Relaxed structures from a DFT study of a Si dangling bond (backed by two N and one O) near the interface of Si4O5N2 on Si(001)

They can include metastable forms and reference structures, such as a clean host or a free molecule. Learned potentials proposed many of the starting structures, and made any amorphous part.

A reaction's end (ClH7N22O54Si154), relaxed in r2SCAN:
238
Lattice="11.5491 0 0 0 11.5491 0 -0.5436 -0.5228 28.8671" pbc="T T T"
O 10.924 7.298 0.166
O 0.403 11.349 0.302
O 3.312 11.326 0.336
Si 10.309 11.42 0.5
Si 2.198 3.556 0.649
Si 9.305 3.842 0.565
O 5.149 6.026 0.593
Si 4.954 11.259 0.641
Si 4.571 7.536 0.664
Si 5.197 3.282 0.823
Si 9.482 7.448 1.012
Si 2.272 7.586 1.018
Si 1.851 11.351 1.125
Si 9.566 1.79 1.809
O 5.557 8.068 1.85
Si 5.474 5.234 2.034
Si 1.795 5.522 2.019
Si 9.558 9.581 1.96
Si 5.491 1.463 2.141
Si 1.841 1.829 2.231
Si 9.386 5.512 2.227
Si 5.541 9.661 2.293
Si 1.821 9.421 2.38
Si 7.59 1.721 3.263
Si 11.356 1.859 3.409
Si 7.395 5.602 3.412
Si 11.408 5.555 3.427
Si 7.623 9.649 3.39
Si 3.652 5.558 3.502
Si 11.342 9.454 3.513
Si 3.699 1.725 3.63
Si 3.693 9.564 3.74
Si 7.501 3.649 4.731
Si 7.503 7.605 4.701
Si 7.587 -0.068 4.816
Si 11.358 7.495 4.809
Si 11.366 11.447 4.779
Si 3.702 3.686 4.913
Si 11.382 3.7 4.858
Si 3.701 7.509 4.87
Si 3.645 11.446 5.047
Si 9.411 7.528 6.133
Si 9.481 -0.108 6.189
Si 1.75 3.681 6.231
Si 5.647 3.67 6.212
Si 9.418 3.698 6.16
Si 1.739 7.53 6.181
Si 5.644 7.551 6.18
Si 1.671 11.432 6.246
Si 5.661 11.424 6.216
Si 5.651 5.623 7.549
Si 9.422 5.626 7.537
Si 1.713 9.472 7.526
Si 5.621 9.478 7.545
Si 9.448 9.475 7.504
Si 1.73 1.777 7.601
Si 5.63 1.764 7.588
Si 9.458 1.791 7.565
Si 1.748 5.625 7.572
Si 3.682 1.75 8.912
Si 7.54 1.757 8.936
Si 11.373 1.776 8.945
Si 3.699 5.629 8.911
Si 7.537 5.626 8.945
Si 11.359 5.628 8.92
Si 3.651 9.494 8.863
Si 7.542 9.487 8.903
Si 11.363 9.483 8.894
Si 3.662 7.595 10.245
Si -0.167 -0.162 10.298
Si 3.661 -0.17 10.274
Si 7.528 -0.162 10.312
Si -0.165 3.688 10.281
Si 3.684 3.671 10.254
Si 7.526 3.677 10.27
Si -0.167 7.586 10.262
Si 7.536 7.58 10.273
Si 9.45 3.63 11.599
Si 1.773 3.653 11.634
Si 5.597 3.678 11.618
Si 1.751 7.559 11.648
Si 9.47 7.605 11.616
Si 5.585 7.659 11.599
Si 1.766 -0.172 11.678
Si 5.566 -0.16 11.651
Si 9.466 -0.155 11.666
Si 9.506 5.601 12.811
Si 5.537 5.69 12.83
Si 5.563 1.755 13.011
Si 9.449 1.754 13.048
Si 1.76 5.586 12.956
Si 1.744 1.748 13.059
Si 1.803 9.463 13.071
Si 5.614 9.525 13.097
Si 9.46 9.498 13.056
Si 7.537 5.751 13.987
Si -0.208 5.436 14.244
Si 3.699 5.672 14.302
Si -0.187 1.695 14.445
Si 7.484 1.72 14.371
Si 3.674 1.808 14.434
Si -0.151 9.417 14.394
Si 3.712 9.463 14.516
Si 7.563 9.636 14.483
Si 7.341 3.858 15.267
Si -0.127 7.362 15.526
Si 7.555 7.538 15.496
Si 3.613 3.805 15.741
Si -0.2 -0.253 15.823
Si 3.728 -0.105 15.818
Si -0.258 3.608 15.829
Si 3.729 7.48 15.861
Si 7.612 -0.018 16.05
Si 9.075 3.86 16.736
Si 5.63 4.444 16.777
Si 5.811 6.798 16.841
Si 9.473 7.089 16.761
Si 1.683 6.879 16.928
Si 1.737 0.168 17.026
H 1.719 1.667 17.034
Si 1.706 4.371 17.063
Si 5.573 -0.04 17.312
N 9.299 5.43 17.399
Si 9.652 -0.058 17.491
O 8.31 2.757 17.763
O 1.355 7.837 18.232
O 5.368 10.121 18.229
O 6.062 3.964 18.325
O 6.51 7.049 18.309
N 5.639 1.356 18.418
N 9.739 7.643 18.41
O 10.232 1.097 18.539
O 1.979 3.707 18.549
O 9.377 10.235 18.492
Si 6.906 2.599 18.592
Si 9.717 6.008 18.932
Si 1.832 -0.051 19.363
O 11.15 5.461 19.446
Si 9.336 8.924 19.443
O 3.398 8.684 19.545
N 3.549 -0.094 19.614
Si 4.416 9.95 19.56
Si 1.794 8.379 19.686
Si 4.533 1.33 19.787
Si 7.157 6.997 19.78
Si 10.857 1.323 20.04
N 1.034 1.49 19.952
Si 1.916 3.039 20.03
O 7.417 2.293 20.088
N 8.503 5.904 20.11
N 7.753 8.602 20.074
N 1.164 9.992 20.055
N 3.477 2.528 20.573
O 1.353 7.11 20.688
O 7.543 -0.331 20.807
Si 0.443 5.709 20.818
Cl 5.563 6.311 20.844
O 10.339 9.033 20.768
O 5.379 9.711 20.837
O 10.593 0.001 20.926
O 10.14 2.513 20.886
O 1.32 4.3 20.971
Si 6.982 9.724 21.099
Si 7.05 1.168 21.222
Si -0.122 10.194 21.187
N 5.369 1.164 21.333
Si 9.006 5.653 21.733
N 10.743 5.876 22.027
H 2.903 0.524 22.088
Si 3.884 1.612 22.075
O 8.615 4.164 22.228
Si 9.246 2.679 22.257
O 7.999 1.645 22.441
H 3.492 4.912 22.503
O 8.097 6.721 22.549
O 7.304 9.289 22.637
O 0.529 10.364 22.675
H 3.731 4.896 23.206
Si 7.241 7.831 23.349
O 5.657 7.462 23.437
O 3.966 2.033 23.65
O 10.171 2.454 23.553
H 1.343 4.847 23.701
Si 10.954 6.174 23.718
O 10.787 7.762 24.06
Si 1.006 10.891 24.163
H 7.059 4.409 24.338
N 0.851 5.479 24.318
O 2.515 -0.068 24.37
O 3.232 8.107 24.364
O 9.643 5.547 24.463
O 0.056 0.562 24.618
Si 4.708 7.533 24.733
Si 3.586 1.035 24.918
Si 10.489 1.679 24.932
N 7.855 7.762 24.946
N 0.877 9.489 25.134
N 7.104 4.97 25.177
Si 8.387 6.094 25.334
Si 10.9 8.762 25.339
O 4.914 0.263 25.433
O 4.594 6.044 25.41
O 9.792 9.93 25.432
O 9.209 0.936 25.595
Si 2.195 8.514 25.566
N 5.384 8.634 25.862
O 11.005 2.794 25.969
Si 1.35 5.559 25.969
N 7.278 10.561 26.039
O 3.036 1.955 26.131
Si 7.068 8.84 26.061
Si 5.734 5.157 26.186
O 1.818 7.085 26.238
Si 8.905 11.031 26.243
O 2.478 4.474 26.389
Si 5.936 -0.075 26.665
O 10.876 7.914 26.712
O 2.956 9.397 26.676
N 5.099 3.68 26.798
Si 3.404 3.292 27.011
N 0.006 5.26 27.008
N 8.871 6.151 26.959
Si 4.45 9.12 27.2
O 6.497 1.309 27.3
Si -0.392 3.618 27.343
O 6.297 6.042 27.437
Si 10.461 6.514 27.429
O 7.47 8.387 27.576
O 9.238 11.029 27.834
Si 6.082 2.759 27.93
N 5.105 10.555 27.901
Si 7.633 6.799 27.965
O 0.726 2.832 28.193
O 4.37 7.904 28.243
O 9.892 3.592 28.316
O 7.433 3.455 28.481
H 1.215 7.311 28.529
N 3.192 2.988 28.727

A reaction's end (ClH7N22O54Si154), relaxed in r2SCAN:
238
Lattice="11.5491 0 0 0 11.5491 0 -0.5436 -0.5228 28.8671" pbc="T T T"
O 10.918 7.295 0.156
O 3.312 11.326 0.33
O 0.404 11.351 0.302
Si 10.309 11.419 0.502
Si 9.308 3.845 0.565
O 5.153 6.028 0.59
Si 4.955 11.259 0.636
Si 2.203 3.56 0.652
Si 4.575 7.539 0.653
Si 5.202 3.286 0.825
Si 9.478 7.447 1.004
Si 2.275 7.589 1.016
Si 1.853 11.353 1.124
Si 9.567 1.79 1.81
O 5.558 8.074 1.838
Si 5.477 5.239 2.035
Si 1.798 5.526 2.021
Si 9.559 9.579 1.96
Si 5.492 1.463 2.139
Si 1.843 1.83 2.232
Si 9.387 5.515 2.227
Si 5.54 9.664 2.291
Si 1.823 9.423 2.381
Si 7.591 1.721 3.264
Si 11.358 1.859 3.411
Si 7.396 5.604 3.414
Si 11.409 5.558 3.428
Si 7.623 9.651 3.39
Si 3.654 5.56 3.504
Si 11.343 9.455 3.514
Si 3.701 1.726 3.632
Si 3.693 9.566 3.741
Si 7.501 3.65 4.734
Si 7.503 7.608 4.704
Si 7.587 -0.067 4.818
Si 11.359 7.497 4.812
Si 11.366 11.448 4.782
Si 3.702 3.687 4.915
Si 11.382 3.702 4.86
Si 3.701 7.512 4.874
Si 3.645 11.448 5.051
Si 9.41 7.531 6.136
Si 9.481 -0.107 6.193
Si 1.749 3.682 6.237
Si 5.647 3.671 6.215
Si 9.418 3.7 6.163
Si 1.738 7.533 6.186
Si 5.644 7.554 6.183
Si 5.661 11.425 6.22
Si 1.67 11.435 6.253
Si 9.421 5.628 7.541
Si 1.71 9.474 7.534
Si 9.447 9.477 7.509
Si 1.726 1.78 7.612
Si 5.629 1.766 7.593
Si 9.457 1.792 7.571
Si 1.747 5.627 7.578
Si 5.651 5.625 7.551
Si 5.62 9.48 7.55
Si 3.682 1.752 8.92
Si 7.538 1.759 8.943
Si 3.7 5.632 8.914
Si 7.535 5.629 8.949
Si 11.356 5.63 8.925
Si 3.651 9.495 8.869
Si 7.54 9.489 8.909
Si 11.359 9.484 8.903
Si 11.367 1.779 8.959
Si -0.173 -0.162 10.311
Si 3.661 -0.169 10.282
Si 7.525 -0.161 10.319
Si -0.173 3.696 10.294
Si 3.687 3.677 10.259
Si 7.523 3.681 10.276
Si -0.173 7.586 10.272
Si 3.662 7.595 10.252
Si 7.533 7.582 10.279
Si 9.438 3.644 11.617
Si 1.774 3.659 11.634
Si 5.599 3.684 11.629
Si 9.464 7.606 11.628
Si 5.584 7.659 11.608
Si 1.765 -0.172 11.686
Si 5.566 -0.162 11.662
Si 9.457 -0.156 11.682
Si 1.749 7.559 11.653
Si 9.48 5.614 12.842
Si 5.537 5.695 12.847
Si 5.564 1.756 13.017
Si 1.756 5.587 12.961
Si 1.748 1.756 13.057
Si 9.443 1.76 13.055
Si 1.804 9.461 13.079
Si 5.616 9.521 13.11
Si 9.449 9.493 13.075
Si 7.515 5.773 14.043
Si -0.214 5.436 14.248
Si 3.693 5.672 14.309
Si -0.182 1.711 14.437
Si 7.48 1.722 14.383
Si 3.674 1.809 14.438
Si -0.152 9.418 14.399
Si 3.713 9.457 14.527
Si 7.556 9.622 14.515
Si 7.323 3.857 15.286
Si -0.125 7.361 15.528
Si 7.528 7.546 15.591
Si 3.608 3.806 15.746
Si -0.182 -0.234 15.804
Si 3.736 -0.105 15.818
Si -0.269 3.611 15.836
Si 3.733 7.471 15.875
Si 7.621 -0.019 16.059
Si 9.059 3.853 16.752
Si 5.617 4.443 16.801
Si 9.486 7.078 16.773
Si 1.683 6.873 16.93
Si 1.747 0.165 17.027
H 1.733 1.663 17.047
Si 5.779 6.797 16.951
Si 1.698 4.365 17.066
Si 5.58 -0.051 17.315
N 9.276 5.424 17.414
Si 9.685 -0.04 17.47
O 8.294 2.755 17.783
O 1.369 7.837 18.232
O 5.362 10.096 18.208
O 6.03 3.946 18.346
N 5.648 1.331 18.437
N 9.775 7.627 18.412
O 10.231 1.117 18.532
O 1.971 3.693 18.547
O 6.284 6.976 18.509
O 9.506 10.227 18.451
Si 6.892 2.595 18.613
Si 9.693 6.001 18.948
Si 1.841 -0.072 19.363
Si 9.404 8.935 19.416
O 11.121 5.428 19.457
N 3.557 -0.127 19.615
O 3.418 8.645 19.572
Si 4.428 9.921 19.553
Si 1.808 8.356 19.693
Si 4.532 1.3 19.797
N 1.034 1.465 19.949
Si 7.147 7.085 19.879
Si 10.857 1.307 20.037
Si 1.908 3.016 20.026
N 7.812 8.683 19.999
O 7.393 2.324 20.119
N 8.479 5.933 20.13
N 1.187 9.973 20.061
N 3.462 2.488 20.563
O 1.353 7.081 20.679
O 7.559 -0.294 20.81
Si 0.438 5.683 20.813
O 10.378 9.009 20.765
O 5.419 9.695 20.812
O 10.597 -0.025 20.91
O 10.136 2.486 20.894
H 6.163 6.917 20.938
O 1.301 4.268 20.966
Si 7.024 9.75 21.062
Si 7.038 1.19 21.244
Si -0.101 10.181 21.186
N 5.359 1.145 21.35
Si 9.011 5.643 21.733
Cl 4.514 4.948 21.941
N 10.747 5.87 22.028
H 2.894 0.508 22.097
Si 3.871 1.601 22.081
O 8.629 4.154 22.227
Si 9.25 2.667 22.265
O 7.989 1.654 22.466
H 5.036 5.99 22.517
O 8.09 6.682 22.575
O 7.325 9.271 22.599
O 0.541 10.366 22.675
Si 7.25 7.829 23.327
O 5.644 7.441 23.386
O 10.178 2.442 23.558
O 3.946 2.028 23.653
H 1.468 5.008 23.662
Si 10.962 6.17 23.716
O 10.771 7.762 24.047
Si 1.011 10.886 24.166
H 7.068 4.386 24.331
N 0.86 5.48 24.32
O 2.519 -0.08 24.385
O 3.23 8.098 24.352
O 9.66 5.539 24.473
O 0.059 0.551 24.629
Si 4.708 7.532 24.722
Si 3.583 1.034 24.924
Si 10.494 1.672 24.937
N 7.837 7.757 24.931
N 0.876 9.477 25.127
N 7.108 4.961 25.162
Si 8.388 6.087 25.321
Si 10.898 8.755 25.33
O 4.918 0.269 25.433
O 4.606 6.041 25.383
O 9.789 9.921 25.432
O 9.213 0.93 25.599
Si 2.196 8.507 25.563
N 5.384 8.638 25.837
O 11.007 2.786 25.977
Si 1.358 5.559 25.972
Si 7.068 8.842 26.05
N 7.279 10.562 26.033
O 3.035 1.951 26.141
Si 5.737 5.147 26.169
O 1.84 7.08 26.249
Si 8.907 11.027 26.244
O 2.487 4.478 26.397
Si 5.939 -0.072 26.663
O 10.883 7.905 26.701
O 2.962 9.4 26.661
N 5.103 3.676 26.794
N 8.868 6.154 26.947
Si 3.407 3.29 27.014
N 0.006 5.258 26.998
Si 4.453 9.12 27.187
O 6.502 1.307 27.305
Si -0.388 3.617 27.343
O 6.295 6.04 27.418
Si 10.459 6.51 27.42
O 7.462 8.385 27.564
O 9.237 11.02 27.836
Si 6.086 2.76 27.93
N 5.108 10.551 27.894
Si 7.629 6.796 27.955
O 0.732 2.837 28.196
O 4.375 7.898 28.224
O 9.898 3.6 28.32
O 7.439 3.458 28.477
H 1.208 7.313 28.531
N 3.197 2.99 28.73

A reaction's end (ClH7N22O54Si154), relaxed in r2SCAN:
238
Lattice="11.5491 0 0 0 11.5491 0 -0.5436 -0.5228 28.8671" pbc="T T T"
O 10.925 7.296 0.17
O 0.404 11.348 0.301
O 3.313 11.325 0.336
Si 10.309 11.418 0.499
Si 2.198 3.552 0.648
Si 9.305 3.839 0.573
O 5.151 6.022 0.596
Si 4.955 11.256 0.641
Si 4.573 7.532 0.669
Si 5.199 3.278 0.828
Si 9.482 7.446 1.014
Si 2.273 7.583 1.021
Si 1.852 11.349 1.125
Si 9.567 1.786 1.812
O 5.558 8.065 1.853
Si 5.476 5.23 2.038
Si 1.795 5.518 2.02
Si 9.559 9.58 1.961
Si 5.491 1.459 2.144
Si 1.841 1.826 2.232
Si 9.386 5.511 2.232
Si 5.541 9.659 2.294
Si 1.822 9.419 2.381
Si 7.591 1.719 3.265
Si 11.357 1.857 3.411
Si 7.395 5.601 3.416
Si 11.409 5.553 3.429
Si 7.624 9.649 3.391
Si 3.652 5.555 3.503
Si 11.342 9.453 3.514
Si 3.699 1.723 3.631
Si 3.693 9.563 3.74
Si 7.502 3.647 4.734
Si 7.503 7.606 4.703
Si 7.588 -0.069 4.818
Si 11.359 7.495 4.809
Si 11.367 11.445 4.781
Si 3.703 3.684 4.914
Si 11.383 3.699 4.859
Si 3.702 7.508 4.87
Si 3.646 11.445 5.049
Si 9.412 7.528 6.133
Si 9.482 -0.109 6.19
Si 1.751 3.68 6.233
Si 5.648 3.669 6.213
Si 9.419 3.698 6.161
Si 1.74 7.53 6.182
Si 5.644 7.551 6.181
Si 1.672 11.431 6.248
Si 5.662 11.423 6.218
Si 5.653 5.623 7.549
Si 9.423 5.626 7.538
Si 1.714 9.472 7.528
Si 5.622 9.478 7.546
Si 9.449 9.475 7.505
Si 1.731 1.777 7.603
Si 5.631 1.764 7.589
Si 9.46 1.79 7.566
Si 1.749 5.625 7.572
Si 3.683 1.75 8.913
Si 7.541 1.757 8.937
Si 11.375 1.776 8.946
Si 3.701 5.63 8.911
Si 7.538 5.627 8.945
Si 11.36 5.629 8.919
Si 3.653 9.494 8.864
Si 7.543 9.487 8.903
Si 11.364 9.483 8.895
Si 3.664 7.595 10.246
Si -0.166 -0.162 10.299
Si 3.663 -0.169 10.275
Si 7.529 -0.161 10.312
Si -0.163 3.689 10.28
Si 3.686 3.673 10.254
Si 7.527 3.678 10.271
Si -0.166 7.586 10.262
Si 7.537 7.58 10.273
Si 9.451 3.632 11.599
Si 1.774 3.655 11.633
Si 5.598 3.681 11.619
Si 1.753 7.559 11.648
Si 9.472 7.606 11.616
Si 5.587 7.66 11.6
Si 1.768 -0.171 11.678
Si 5.568 -0.159 11.652
Si 9.467 -0.154 11.667
Si 9.507 5.602 12.811
Si 5.539 5.692 12.833
Si 5.565 1.758 13.011
Si 9.451 1.756 13.046
Si 1.762 5.587 12.957
Si 1.745 1.751 13.057
Si 1.806 9.464 13.071
Si 5.616 9.526 13.098
Si 9.461 9.499 13.057
Si 7.539 5.753 13.989
Si -0.207 5.436 14.244
Si 3.7 5.676 14.304
Si -0.185 1.697 14.444
Si 7.488 1.723 14.37
Si 3.674 1.813 14.431
Si -0.149 9.417 14.393
Si 3.714 9.465 14.517
Si 7.565 9.636 14.485
Si 7.343 3.86 15.268
Si -0.126 7.362 15.524
Si 7.557 7.539 15.5
Si 3.614 3.808 15.741
Si -0.196 -0.253 15.82
Si 3.728 -0.097 15.812
Si -0.256 3.609 15.829
Si 3.729 7.484 15.866
Si 7.617 -0.014 16.047
Si 9.078 3.859 16.738
Si 5.631 4.444 16.778
Si 5.812 6.799 16.844
Si 9.477 7.087 16.762
Si 1.68 6.883 16.93
Si 1.739 0.173 17.024
H 1.718 1.672 17.031
Si 1.707 4.375 17.064
Si 5.575 -0.032 17.302
N 9.305 5.429 17.401
Si 9.656 -0.058 17.489
O 8.312 2.758 17.767
O 1.341 7.838 18.232
O 5.365 10.123 18.206
O 6.063 3.964 18.326
O 6.511 7.046 18.313
N 5.643 1.355 18.419
N 9.747 7.641 18.409
O 10.237 1.101 18.532
O 9.384 10.235 18.49
Si 6.907 2.6 18.594
O 1.982 3.713 18.55
Si 9.724 6.007 18.934
Si 1.834 -0.048 19.36
Si 9.344 8.923 19.441
O 11.158 5.461 19.45
O 3.396 8.686 19.509
Si 4.418 9.948 19.539
N 3.552 -0.095 19.612
Si 1.794 8.384 19.681
Si 4.537 1.327 19.788
Si 7.162 6.993 19.782
Si 10.861 1.329 20.034
N 1.039 1.495 19.951
Si 1.923 3.045 20.032
O 7.415 2.294 20.092
N 8.509 5.901 20.112
N 7.764 8.597 20.072
N 1.163 9.998 20.055
N 3.486 2.532 20.571
O 1.359 7.116 20.688
O 7.55 -0.332 20.808
Si 0.452 5.712 20.821
Cl 5.566 6.305 20.848
O 10.342 9.035 20.769
O 5.395 9.702 20.802
O 10.589 0.006 20.914
O 10.143 2.517 20.883
O 1.329 4.303 20.976
Si 6.99 9.721 21.09
Si 7.053 1.166 21.224
Si -0.126 10.202 21.186
N 5.37 1.157 21.337
Si 9.012 5.652 21.735
N 10.75 5.875 22.03
H 2.889 0.549 22.088
Si 3.887 1.621 22.074
H 2.987 9.837 22.1
O 8.62 4.163 22.232
Si 9.25 2.677 22.256
O 8.003 1.644 22.441
H 3.272 9.219 22.393
O 8.099 6.719 22.549
O 7.296 9.283 22.632
O 0.501 10.384 22.683
Si 7.239 7.827 23.348
O 5.655 7.455 23.442
O 3.967 2.045 23.649
O 10.178 2.448 23.551
H 1.255 4.734 23.747
Si 10.963 6.171 23.721
O 10.803 7.757 24.069
Si 1.003 10.897 24.168
H 7.065 4.406 24.338
N 0.865 5.475 24.316
O 2.513 -0.058 24.369
O 3.235 8.078 24.387
O 9.648 5.546 24.461
O 0.059 0.566 24.642
Si 4.715 7.514 24.747
Si 3.587 1.041 24.917
Si 10.485 1.68 24.937
N 7.857 7.759 24.945
N 0.882 9.491 25.135
N 7.113 4.961 25.181
Si 8.392 6.09 25.334
Si 10.906 8.763 25.344
O 4.914 0.265 25.432
O 4.601 6.026 25.414
O 9.795 9.93 25.43
O 9.203 0.935 25.594
Si 2.194 8.51 25.575
N 5.387 8.624 25.868
O 10.992 2.803 25.972
Si 1.352 5.555 25.974
N 7.278 10.556 26.037
O 3.036 1.958 26.131
Si 7.071 8.835 26.062
Si 5.743 5.144 26.19
O 1.801 7.085 26.243
Si 8.905 11.029 26.242
O 2.481 4.474 26.398
Si 5.936 -0.078 26.664
O 10.874 7.92 26.72
O 2.958 9.391 26.682
N 5.104 3.671 26.804
Si 3.408 3.29 27.016
N 0.008 5.259 27.015
N 8.877 6.149 26.959
Si 4.454 9.114 27.204
O 6.499 1.301 27.304
Si -0.393 3.619 27.349
O 6.303 6.034 27.44
Si 10.465 6.515 27.433
O 7.474 8.383 27.577
O 9.239 11.027 27.833
Si 6.086 2.751 27.935
N 5.106 10.551 27.901
Si 7.638 6.794 27.966
O 0.73 2.828 28.189
O 4.373 7.897 28.246
O 9.899 3.594 28.331
O 7.438 3.447 28.483
H 1.217 7.309 28.532
N 3.195 2.983 28.73

A reaction's end (ClH7N22O54Si154), relaxed in HSE06:
238
Lattice="11.5491 0 0 0 11.5491 0 -0.5436 -0.5228 28.8671" pbc="T T T"
O 10.922 7.287 0.152
O 3.308 11.322 0.349
O 0.399 11.354 0.327
Si 10.308 11.419 0.523
Si 9.31 3.834 0.568
O 5.153 6.036 0.611
Si 4.948 11.258 0.643
Si 2.203 3.567 0.66
Si 4.575 7.544 0.678
Si 5.186 3.295 0.83
Si 9.486 7.446 1
Si 2.277 7.587 1.043
Si 1.85 11.354 1.14
Si 9.572 1.791 1.828
O 5.558 8.079 1.86
Si 5.472 5.243 2.048
Si 1.805 5.524 2.043
Si 9.564 9.575 1.971
Si 5.487 1.469 2.141
Si 1.848 1.834 2.24
Si 9.392 5.513 2.225
Si 5.539 9.668 2.304
Si 1.822 9.426 2.397
Si 7.589 1.722 3.268
Si 11.363 1.862 3.421
Si 7.401 5.602 3.418
Si 11.409 5.556 3.436
Si 7.626 9.65 3.396
Si 3.656 5.563 3.521
Si 11.343 9.454 3.528
Si 3.704 1.728 3.641
Si 3.694 9.569 3.753
Si 7.503 3.649 4.738
Si 7.505 7.607 4.707
Si 7.589 -0.065 4.821
Si 11.36 7.495 4.82
Si 11.368 11.45 4.789
Si 3.706 3.688 4.925
Si 11.383 3.704 4.869
Si 3.703 7.515 4.884
Si 3.646 11.452 5.061
Si 9.411 7.53 6.14
Si 9.482 -0.104 6.196
Si 1.751 3.684 6.242
Si 5.652 3.672 6.221
Si 9.418 3.7 6.167
Si 1.739 7.533 6.192
Si 5.648 7.555 6.187
Si 5.665 11.427 6.223
Si 1.67 -0.113 6.258
Si 9.422 5.628 7.543
Si 1.712 9.475 7.536
Si 9.448 9.479 7.509
Si 1.727 1.781 7.615
Si 5.632 1.766 7.595
Si 9.458 1.793 7.573
Si 1.749 5.628 7.582
Si 5.654 5.627 7.553
Si 5.623 9.482 7.552
Si 3.684 1.752 8.919
Si 7.541 1.758 8.944
Si 3.703 5.634 8.915
Si 7.537 5.63 8.95
Si 11.357 5.632 8.926
Si 3.653 9.496 8.867
Si 7.543 9.49 8.908
Si 11.36 9.486 8.902
Si 11.368 1.78 8.959
Si 3.663 7.598 10.25
Si -0.172 -0.161 10.309
Si 3.663 -0.169 10.281
Si 7.528 -0.161 10.319
Si -0.171 3.697 10.292
Si 3.689 3.677 10.256
Si 7.526 3.682 10.273
Si -0.171 7.588 10.268
Si 7.535 7.584 10.277
Si 9.44 3.645 11.612
Si 1.776 3.661 11.629
Si 5.601 3.683 11.623
Si 1.75 7.562 11.648
Si 9.466 7.609 11.623
Si 5.585 7.662 11.602
Si 1.766 -0.171 11.683
Si 5.568 -0.162 11.658
Si 9.46 -0.155 11.679
Si 9.485 5.616 12.832
Si 5.538 5.694 12.834
Si 5.566 1.757 13.01
Si 9.445 1.762 13.049
Si 1.759 5.59 12.953
Si 1.75 1.758 13.05
Si 1.804 9.462 13.075
Si 5.617 9.522 13.105
Si 9.45 9.495 13.071
Si 7.516 5.774 14.025
Si -0.211 5.441 14.239
Si 3.698 5.671 14.296
Si -0.181 1.716 14.428
Si 7.482 1.723 14.374
Si 3.676 1.811 14.428
Si -0.152 9.42 14.394
Si 3.714 9.455 14.519
Si 7.557 9.625 14.508
Si 7.327 3.861 15.27
Si -0.123 7.361 15.523
Si 7.531 7.541 15.572
Si 3.61 3.808 15.731
Si -0.184 -0.228 15.793
Si 3.732 -0.104 15.805
Si -0.269 3.619 15.822
Si 3.741 7.465 15.859
Si 7.617 -0.015 16.05
Si 9.057 3.858 16.74
Si 5.62 4.445 16.781
Si 9.483 7.071 16.761
Si 5.788 6.795 16.938
Si 1.693 6.868 16.913
Si 1.746 0.182 17.011
H 1.731 1.681 17.01
Si 1.701 4.364 17.049
Si 5.57 -0.044 17.306
N 9.278 5.423 17.41
Si 9.681 -0.035 17.46
O 8.285 2.752 17.756
O 1.395 7.827 18.219
O 5.354 10.108 18.2
O 6.027 3.941 18.321
N 5.637 1.338 18.42
N 9.758 7.631 18.395
O 9.498 10.227 18.429
O 10.224 1.112 18.53
O 1.968 3.695 18.53
O 6.301 6.981 18.491
Si 6.887 2.593 18.591
Si 9.687 6.012 18.942
Si 1.84 -0.063 19.346
Si 9.4 8.942 19.401
O 11.113 5.448 19.456
Si 4.426 9.934 19.545
N 3.554 -0.116 19.6
O 3.423 8.657 19.569
Si 1.816 8.359 19.678
Si 4.526 1.31 19.782
N 1.031 1.471 19.93
Si 7.152 7.096 19.867
Si 10.858 1.302 20.03
Si 1.901 3.023 20.009
N 7.813 8.694 19.995
N 1.193 9.977 20.038
O 7.392 2.316 20.092
N 8.481 5.948 20.129
N 3.453 2.492 20.552
O 1.353 7.091 20.666
O 10.387 9.015 20.738
O 7.554 -0.29 20.825
Si 0.436 5.696 20.805
O 5.418 9.708 20.8
O 10.612 -0.029 20.9
O 10.138 2.468 20.902
O 1.291 4.276 20.944
H 6.161 6.923 20.921
Si 7.019 9.754 21.061
Si 7.032 1.198 21.229
Si -0.089 10.178 21.168
N 5.353 1.16 21.328
Si 9.015 5.655 21.73
Cl 4.405 5.025 21.901
N 10.749 5.89 22.026
H 2.896 0.503 22.083
Si 3.866 1.601 22.065
O 8.649 4.161 22.211
Si 9.247 2.667 22.264
O 7.969 1.676 22.452
H 4.947 6.056 22.469
O 8.08 6.682 22.573
O 7.311 9.264 22.593
O 0.553 10.355 22.659
Si 7.237 7.825 23.324
O 5.633 7.443 23.392
O 3.952 2.02 23.638
O 10.151 2.431 23.57
H 1.472 5.043 23.656
Si 10.956 6.179 23.717
O 10.765 7.766 24.06
Si 1.011 10.88 24.152
H 7.071 4.382 24.348
N 0.849 5.481 24.32
O 2.509 -0.067 24.374
O 3.233 8.091 24.364
O 9.651 5.549 24.462
O 0.043 0.534 24.605
Si 4.71 7.531 24.735
Si 3.584 1.036 24.913
Si 10.49 1.656 24.94
N 7.822 7.759 24.929
N 0.88 9.474 25.12
N 7.112 4.963 25.171
Si 8.385 6.096 25.317
Si 10.903 8.754 25.342
O 4.908 0.259 25.432
O 4.619 6.043 25.397
O 9.786 9.908 25.469
O 9.219 0.915 25.619
Si 2.194 8.498 25.567
N 5.379 8.638 25.851
O 11.02 2.76 25.982
Si 1.35 5.552 25.969
N 7.274 10.562 26.048
O 3.05 1.961 26.128
Si 7.062 8.843 26.055
Si 5.747 5.15 26.182
O 1.835 7.071 26.247
Si 8.904 11.019 26.27
O 2.482 4.475 26.392
Si 5.924 -0.076 26.666
O 10.904 7.897 26.706
O 2.955 9.383 26.671
N 5.104 3.684 26.805
N 8.874 6.168 26.938
Si 3.408 3.295 27.011
N -0.002 5.245 26.992
Si 4.447 9.115 27.2
O 6.473 1.305 27.308
Si -0.396 3.605 27.342
O 6.308 6.035 27.432
Si 10.465 6.506 27.418
O 7.462 8.384 27.563
Si 6.074 2.757 27.939
N 5.095 10.55 27.901
O 9.227 11.018 27.861
Si 7.64 6.8 27.951
O 0.715 2.847 28.222
O 9.877 3.583 28.299
O 4.371 7.907 28.251
O 7.427 3.43 28.506
H 1.215 7.293 28.553
N 3.189 2.998 28.727
